Relaxed crystal structures

SrTiCu (P4/nmm), relaxed in r2SCAN:
{"group": "P4/nmm", "origin": 2, "cell": {"a": 4.221, "c": 8.819}, "sites": [["Sr", "2c", 0.25, 0.25, 0.3238], ["Ti", "2a", 0.75, 0.25, 0], ["Cu", "2c", 0.25, 0.25, 0.822]]}

SrTiCu (Cmcm), relaxed in r2SCAN:
{"group": "Cmcm", "cell": {"a": 4.097, "b": 40.273, "c": 4.091}, "sites": [["Ti", "4c", 0, 0.0236, 0.25], ["Ti", "4c", 0, 0.4756, 0.25], ["Cu", "4c", 0, 0.9354, 0.25], ["Cu", "4c", 0, 0.5646, 0.25], ["Sr", "4c", 0, 0.1247, 0.25], ["Sr", "4c", 0, 0.2907, 0.25]]}

SrTiCu (Imma), relaxed in r2SCAN:
{"group": "Imma", "cell": {"a": 6.29, "b": 5.301, "c": 8.173}, "sites": [["Sr", "4e", 0, 0.25, 0.6263], ["Ti", "4a", 0, 0, 0], ["Cu", "4c", 0.25, 0.25, 0.25]]}

SrTiCu (P4mm), relaxed in r2SCAN:
{"group": "P4mm", "cell": {"a": 4.239, "c": 18.156}, "sites": [["Cu", "1b", 0.5, 0.5, 0.8674], ["Ti", "2c", 0.5, 0, 0.952], ["Ti", "1a", 0, 0, 0.0531], ["Ti", "1b", 0.5, 0.5, 0.0522], ["Cu", "2c", 0.5, 0, 0.1382], ["Cu", "1a", 0, 0, 0.207], ["Sr", "1b", 0.5, 0.5, 0.2714], ["Sr", "1a", 0, 0, 0.4423], ["Sr", "1b", 0.5, 0.5, 0.6135], ["Sr", "1a", 0, 0, 0.7879]]}

SrTiCu (I4/mmm), relaxed in r2SCAN:
{"group": "I4/mmm", "cell": {"a": 4.213, "c": 55.162}, "sites": [["Ti", "4c", 0, 0.5, 0], ["Ti", "4e", 0, 0, 0.0352], ["Ti", "4e", 0, 0, 0.4654], ["Cu", "8g", 0, 0.5, 0.0635], ["Cu", "4e", 0, 0, 0.0867], ["Sr", "4e", 0, 0, 0.3924], ["Sr", "4e", 0, 0, 0.164], ["Sr", "4e", 0, 0, 0.279]]}

SrTiCu (I4/mmm), relaxed in r2SCAN:
{"group": "I4/mmm", "cell": {"a": 4.2, "c": 74.694}, "sites": [["Cu", "2a", 0, 0, 0], ["Cu", "2b", 0, 0, 0.5], ["Ti", "8g", 0, 0.5, 0.0224], ["Ti", "4e", 0, 0, 0.0475], ["Ti", "4e", 0, 0, 0.4529], ["Cu", "8g", 0, 0.5, 0.0687], ["Cu", "4e", 0, 0, 0.086], ["Sr", "4e", 0, 0, 0.3987], ["Sr", "4e", 0, 0, 0.1431], ["Sr", "4e", 0, 0, 0.3145], ["Sr", "4e", 0, 0, 0.2285]]}

SrTiCu (I4/mmm), relaxed in r2SCAN:
{"group": "I4/mmm", "cell": {"a": 4.33, "c": 216.812}, "sites": [["Cu", "2a", 0, 0, 0], ["Cu", "2b", 0, 0, 0.5], ["Ti", "8g", 0, 0.5, 0.0075], ["Ti", "4e", 0, 0, 0.0156], ["Ti", "4e", 0, 0, 0.4844], ["Cu", "8g", 0, 0.5, 0.0223], ["Cu", "4e", 0, 0, 0.0283], ["Cu", "4e", 0, 0, 0.4717], ["Ti", "8g", 0, 0.5, 0.0351], ["Ti", "4e", 0, 0, 0.0431], ["Ti", "4e", 0, 0, 0.457], ["Cu", "8g", 0, 0.5, 0.0498], ["Cu", "4e", 0, 0, 0.0558], ["Cu", "4e", 0, 0, 0.4442], ["Ti", "8g", 0, 0.5, 0.0625], ["Ti", "4e", 0, 0, 0.0707], ["Ti", "4e", 0, 0, 0.4294], ["Cu", "8g", 0, 0.5, 0.0775], ["Cu", "4e", 0, 0, 0.0833], ["Sr", "4e", 0, 0, 0.4116], ["Sr", "4e", 0, 0, 0.1023], ["Sr", "4e", 0, 0, 0.3836], ["Sr", "4e", 0, 0, 0.1305], ["Sr", "4e", 0, 0, 0.3554], ["Sr", "4e", 0, 0, 0.1587], ["Sr", "4e", 0, 0, 0.3273], ["Sr", "4e", 0, 0, 0.1868], ["Sr", "4e", 0, 0, 0.2992], ["Sr", "4e", 0, 0, 0.2149], ["Sr", "4e", 0, 0, 0.2711], ["Sr", "4e", 0, 0, 0.243]]}

SrTiCu (P4/nmm), relaxed in r2SCAN:
{"group": "P4/nmm", "origin": 2, "cell": {"a": 4.301, "c": 72.844}, "sites": [["Sr", "2c", 0.25, 0.25, 0.0211], ["Sr", "2c", 0.25, 0.25, 0.1055], ["Sr", "2c", 0.25, 0.25, 0.1904], ["Sr", "2c", 0.25, 0.25, 0.2752], ["Sr", "2c", 0.25, 0.25, 0.683], ["Sr", "2c", 0.25, 0.25, 0.7671], ["Sr", "2c", 0.25, 0.25, 0.8521], ["Sr", "2c", 0.25, 0.25, 0.9368], ["Ti", "2c", 0.25, 0.25, 0.3703], ["Ti", "2c", 0.25, 0.25, 0.4531], ["Ti", "2c", 0.25, 0.25, 0.5468], ["Ti", "2c", 0.25, 0.25, 0.6293], ["Ti", "4f", 0.75, 0.25, 0.3947], ["Ti", "4f", 0.75, 0.25, 0.4775], ["Cu", "2c", 0.25, 0.25, 0.3323], ["Cu", "2c", 0.25, 0.25, 0.4151], ["Cu", "2c", 0.25, 0.25, 0.5], ["Cu", "2c", 0.25, 0.25, 0.5849], ["Cu", "4f", 0.75, 0.25, 0.3496], ["Cu", "4f", 0.75, 0.25, 0.4328]]}
